Relaxed structures: Pnma CaSnO3(100) on Pnma LaRhO3(100)

1 cell of CaSnO3(100) on 1 of LaRhO3(100), with [001] along [001]; the film is strained by +0.1% and −0.1% in the plane and +0.1% along its normal. The learned potential PET-MAD placed the film on the substrate, for up to three pairs of terminations. DFT then relaxed up to 6 Å on each side of the interface, with the rest of the substrate held and the rest of the film rigid, and the same atoms of each slab alone.

The interface (14 Ca, 16 La, 90 O, 16 Rh and 14 Sn atoms), relaxed in r2SCAN+rVV10:
150
Lattice="5.5137 0 0 0 7.8813 0 0 0 56" pbc="T T F"
O 4.577 0.152 7.09
O 4.574 3.784 7.092
La 5.465 5.908 7.732
O 2.372 1.965 7.903
Rh 2.915 0.082 8.14
Rh 2.913 3.846 8.141
La 5.485 1.969 8.244
O 3.226 5.907 8.183
O 1.098 4.309 9.176
O 1.102 7.502 9.179
O 3.773 0.321 9.91
O 3.771 3.627 9.913
La 2.617 5.912 10.568
O 0.523 1.97 10.659
Rh 0.001 0.001 10.885
Rh 0.002 3.937 10.885
O 4.974 5.91 11.04
La 2.795 1.972 11.303
O 1.662 4.318 12.076
O 1.657 7.504 12.081
O 4.436 0.39 12.639
O 4.436 3.55 12.639
La 0.083 5.911 13.437
O 2.22 1.97 13.654
Rh 2.757 0 13.785
Rh 2.757 3.941 13.785
O 3.294 5.911 13.915
La 5.431 1.97 14.132
O 1.078 4.331 14.93
O 1.078 7.491 14.93
O 3.834 0.39 15.499
O 3.834 3.55 15.499
La 2.674 5.911 16.298
O 0.537 1.97 16.514
Rh 0 0 16.645
Rh 0 3.941 16.645
O 4.977 5.911 16.776
La 2.84 1.97 16.992
O 1.679 4.331 17.791
O 1.679 7.491 17.791
O 4.436 0.39 18.36
O 4.436 3.55 18.36
La 0.083 5.911 19.158
O 2.22 1.97 19.375
Rh 2.757 0 19.506
Rh 2.757 3.941 19.506
O 3.294 5.911 19.636
La 5.431 1.97 19.853
O 1.078 4.331 20.651
O 1.078 7.491 20.651
O 3.834 0.39 21.22
O 3.834 3.55 21.22
La 2.674 5.911 22.019
O 0.537 1.97 22.235
Rh 0 0 22.366
Rh 0 3.941 22.366
O 4.977 5.911 22.497
La 2.84 1.97 22.713
O 1.679 4.331 23.512
O 1.679 7.491 23.512
O 4.435 0.386 24.075
O 4.435 3.555 24.075
La 0.088 5.911 24.884
O 2.238 1.97 25.115
Rh 2.762 3.949 25.219
Rh 2.762 7.873 25.219
O 3.296 5.911 25.348
La 5.444 1.971 25.561
O 1.089 4.344 26.381
O 1.089 7.478 26.381
O 3.854 0.367 26.924
O 3.854 3.573 26.924
La 2.682 5.91 27.741
O 0.528 1.97 27.916
Rh 0.005 3.953 28.09
Rh 0.005 7.868 28.09
La 2.841 1.97 28.326
O 4.968 5.911 28.264
O 1.663 4.322 29.254
O 1.663 7.5 29.254
O 4.382 0.406 29.78
O 4.382 3.534 29.78
Ca 0.062 5.91 30.519
O 2.196 1.97 30.767
Sn 2.746 3.952 30.977
Sn 2.746 7.87 30.977
O 3.323 5.911 31.129
Ca 5.432 1.97 31.165
O 1.067 4.391 32.066
O 1.067 7.431 32.065
O 3.831 0.423 32.645
O 3.831 3.518 32.646
O 0.567 1.97 33.52
Ca 2.676 5.91 33.483
Sn 5.51 -0.001 33.759
Sn 5.51 3.94 33.76
O 4.933 5.911 33.997
Ca 2.825 1.971 34.076
O 1.663 4.364 34.905
O 1.663 7.457 34.904
O 4.422 0.426 35.457
O 4.421 3.513 35.458
Ca 0.073 5.91 36.294
O 2.182 1.97 36.382
Sn 2.752 3.94 36.601
Sn 2.753 7.88 36.599
O 3.324 5.91 36.819
Ca 5.433 1.97 36.907
O 1.085 4.365 37.743
O 1.084 7.456 37.743
O 3.84 0.424 38.301
O 3.841 3.515 38.302
Ca 2.676 5.91 39.137
O 0.567 1.97 39.225
Sn 5.51 -0.001 39.443
Sn 5.51 3.94 39.445
Ca 2.83 1.97 39.75
O 4.939 5.91 39.663
O 1.664 4.367 40.586
O 1.665 7.454 40.587
O 4.422 0.426 41.144
O 4.421 3.513 41.145
Ca 0.073 5.91 41.981
O 2.182 1.97 42.069
Sn 2.752 3.94 42.288
Sn 2.753 7.88 42.286
O 3.324 5.91 42.505
Ca 5.433 1.97 42.593
O 1.085 4.365 43.43
O 1.084 7.456 43.43
O 3.869 0.427 43.981
O 3.869 3.514 43.981
Ca 2.709 5.911 44.758
O 0.552 1.969 44.988
Sn 0.002 3.96 45.154
Sn 0.002 7.86 45.153
Ca 2.851 1.969 45.422
O 4.947 5.91 45.403
O 1.775 4.321 46.111
O 1.774 7.499 46.112
O 4.484 0.385 46.924
O 4.484 3.555 46.925
O 2.493 1.969 47.823
Sn 2.716 4.03 47.867
Ca 0.113 5.911 47.896
Sn 2.716 7.79 47.868
Ca 0.228 1.97 48.274
O 3.42 5.91 48.255
O 1.066 4.08 48.912
O 1.066 7.741 48.913

The strained slab of Pnma CaSnO3(100) alone (14 Ca, 42 O and 14 Sn atoms), relaxed in r2SCAN+rVV10:
70
Lattice="5.5137 0 0 0 7.8813 0 0 0 32" pbc="T T F"
O 4.438 0.136 6.538
O 4.438 3.801 6.538
O 2.11 1.968 7.209
Ca 5.286 5.909 7.157
Ca 5.402 1.968 7.535
Sn 2.795 0.085 7.584
Sn 2.795 3.852 7.584
O 3.012 5.909 7.621
O 1.026 4.325 8.524
O 1.025 7.493 8.523
O 3.727 0.372 9.34
O 3.728 3.565 9.34
O 0.556 1.968 10.04
Ca 2.65 5.909 10.023
Sn 5.503 0.019 10.292
Sn 5.503 3.917 10.293
O 4.958 5.909 10.46
Ca 2.799 1.969 10.693
O 1.634 4.365 11.466
O 1.634 7.452 11.465
O 4.42 0.425 12.016
O 4.419 3.512 12.017
O 2.18 1.968 12.941
Ca 0.071 5.909 12.854
Sn 2.751 3.939 13.161
Sn 2.752 7.879 13.158
O 3.322 5.909 13.378
Ca 5.431 1.968 13.466
O 1.083 4.364 14.302
O 1.082 7.454 14.302
O 3.838 0.422 14.86
O 3.839 3.514 14.861
Ca 2.674 5.909 15.697
O 0.565 1.968 15.784
Sn 5.508 3.938 16.005
Sn 5.508 7.879 16.002
O 4.937 5.909 16.222
Ca 2.828 1.968 16.309
O 1.663 4.365 17.145
O 1.663 7.452 17.146
O 4.42 0.425 17.703
O 4.419 3.512 17.704
Ca 0.071 5.909 18.541
O 2.18 1.968 18.628
Sn 2.751 3.939 18.847
Sn 2.752 7.879 18.845
O 3.322 5.909 19.064
Ca 5.431 1.968 19.153
O 1.083 4.364 19.989
O 1.082 7.454 19.989
O 3.867 0.425 20.54
O 3.867 3.512 20.541
Ca 2.707 5.91 21.317
O 0.55 1.968 21.547
Sn 0 3.958 21.713
Sn 0 7.858 21.712
Ca 2.849 1.968 21.981
O 4.945 5.909 21.962
O 1.773 4.319 22.67
O 1.772 7.498 22.672
O 4.482 0.383 23.484
O 4.482 3.554 23.484
O 2.491 1.967 24.382
Sn 2.714 4.029 24.426
Sn 2.714 7.788 24.427
Ca 0.111 5.91 24.455
Ca 0.226 1.969 24.834
O 3.418 5.909 24.815
O 1.064 4.078 25.471
O 1.065 7.739 25.472

The interface (14 Ca, 16 La, 90 O, 16 Rh and 14 Sn atoms), relaxed in r2SCAN+rVV10:
150
Lattice="5.5137 0 0 0 7.8813 0 0 0 56" pbc="T T F"
O 0.769 3.782 7.076
O 4.546 7.867 7.087
O 2.494 1.834 7.77
La 5.409 5.768 7.898
La 5.453 1.83 8.166
Rh 2.443 3.696 8.221
O 3.092 5.752 8.199
Rh 2.888 7.808 8.159
O 1.068 7.503 9.166
O 1.229 4.506 9.515
O 4.052 3.386 9.575
O 3.78 0.299 9.9
O 0.588 1.946 10.642
La 2.694 5.976 10.675
Rh 0.016 0.002 10.899
Rh 0.024 3.881 10.941
O 5.002 5.882 11.051
La 2.872 2.018 11.258
O 1.665 4.33 12.121
O 1.663 7.54 12.091
O 4.436 0.39 12.651
O 4.436 3.55 12.651
La 0.083 5.911 13.45
O 2.22 1.97 13.666
Rh 2.757 0 13.797
Rh 2.757 3.941 13.797
O 3.294 5.911 13.928
La 5.431 1.97 14.145
O 1.078 4.331 14.943
O 1.078 7.491 14.943
O 3.834 0.39 15.512
O 3.834 3.55 15.512
La 2.674 5.911 16.311
O 0.537 1.97 16.527
Rh 0 0 16.658
Rh 0 3.941 16.658
O 4.977 5.911 16.788
La 2.84 1.97 17.005
O 1.679 4.331 17.803
O 1.679 7.491 17.803
O 4.436 0.39 18.372
O 4.436 3.55 18.372
La 0.083 5.911 19.171
O 2.22 1.97 19.387
Rh 2.757 0 19.518
Rh 2.757 3.941 19.518
O 3.294 5.911 19.649
La 5.431 1.97 19.865
O 1.078 4.331 20.664
O 1.078 7.491 20.664
O 3.834 0.39 21.233
O 3.834 3.55 21.233
La 2.674 5.911 22.031
O 0.537 1.97 22.248
Rh 0 0 22.378
Rh 0 3.941 22.378
O 4.977 5.911 22.509
La 2.84 1.97 22.726
O 1.679 4.331 23.524
O 1.679 7.491 23.524
O 4.435 0.386 24.088
O 4.435 3.555 24.088
La 0.088 5.911 24.897
O 2.239 1.97 25.127
Rh 2.762 3.949 25.232
Rh 2.762 7.873 25.232
O 3.296 5.911 25.361
La 5.444 1.97 25.574
O 1.089 4.344 26.394
O 1.089 7.478 26.394
O 3.854 0.367 26.937
O 3.854 3.573 26.937
La 2.682 5.911 27.753
O 0.528 1.97 27.929
Rh 0.006 3.953 28.103
Rh 0.006 7.868 28.103
La 2.841 1.97 28.339
O 4.968 5.91 28.277
O 1.664 4.321 29.268
O 1.663 7.499 29.267
O 4.382 0.406 29.793
O 4.383 3.534 29.794
Ca 0.063 5.909 30.533
O 2.197 1.97 30.781
Sn 2.747 3.951 30.99
Sn 2.747 7.869 30.99
O 3.324 5.91 31.142
Ca 5.433 1.969 31.178
O 1.069 4.39 32.079
O 1.068 7.431 32.078
O 3.832 0.423 32.659
O 3.832 3.517 32.659
O 0.568 1.97 33.533
Ca 2.677 5.909 33.496
Sn 5.511 3.94 33.773
Sn 5.511 7.88 33.773
O 4.934 5.91 34.011
Ca 2.826 1.97 34.09
O 1.664 4.364 34.919
O 1.664 7.456 34.917
O 4.423 0.426 35.471
O 4.423 3.513 35.472
Ca 0.074 5.91 36.308
O 2.183 1.969 36.395
Sn 2.754 3.94 36.615
Sn 2.755 7.88 36.612
O 3.325 5.91 36.832
Ca 5.434 1.969 36.92
O 1.086 4.365 37.756
O 1.085 7.455 37.756
O 3.841 0.423 38.315
O 3.842 3.515 38.315
O 0.568 1.969 39.239
Ca 2.677 5.91 39.151
Sn 5.511 3.939 39.459
Sn 5.511 7.88 39.456
O 4.94 5.91 39.676
Ca 2.831 1.969 39.763
O 1.666 4.366 40.6
O 1.666 7.453 40.6
O 4.423 0.426 41.157
O 4.423 3.513 41.158
Ca 0.074 5.91 41.995
O 2.183 1.969 42.082
Sn 2.754 3.94 42.302
Sn 2.755 7.88 42.299
O 3.325 5.91 42.519
Ca 5.434 1.969 42.607
O 1.086 4.365 43.443
O 1.085 7.455 43.443
O 3.87 0.426 43.994
O 3.87 3.513 43.995
Ca 2.71 5.911 44.771
O 0.553 1.969 45.001
Sn 0.004 3.959 45.167
Sn 0.003 7.859 45.166
Ca 2.852 1.968 45.435
O 4.948 5.91 45.417
O 1.776 4.32 46.125
O 1.776 7.499 46.126
O 4.485 0.384 46.938
O 4.485 3.555 46.938
O 2.494 1.968 47.836
Sn 2.717 4.029 47.881
Ca 0.114 5.911 47.909
Sn 2.717 7.789 47.881
Ca 0.23 1.97 48.288
O 3.421 5.909 48.269
O 1.067 4.079 48.926
O 1.068 7.74 48.926
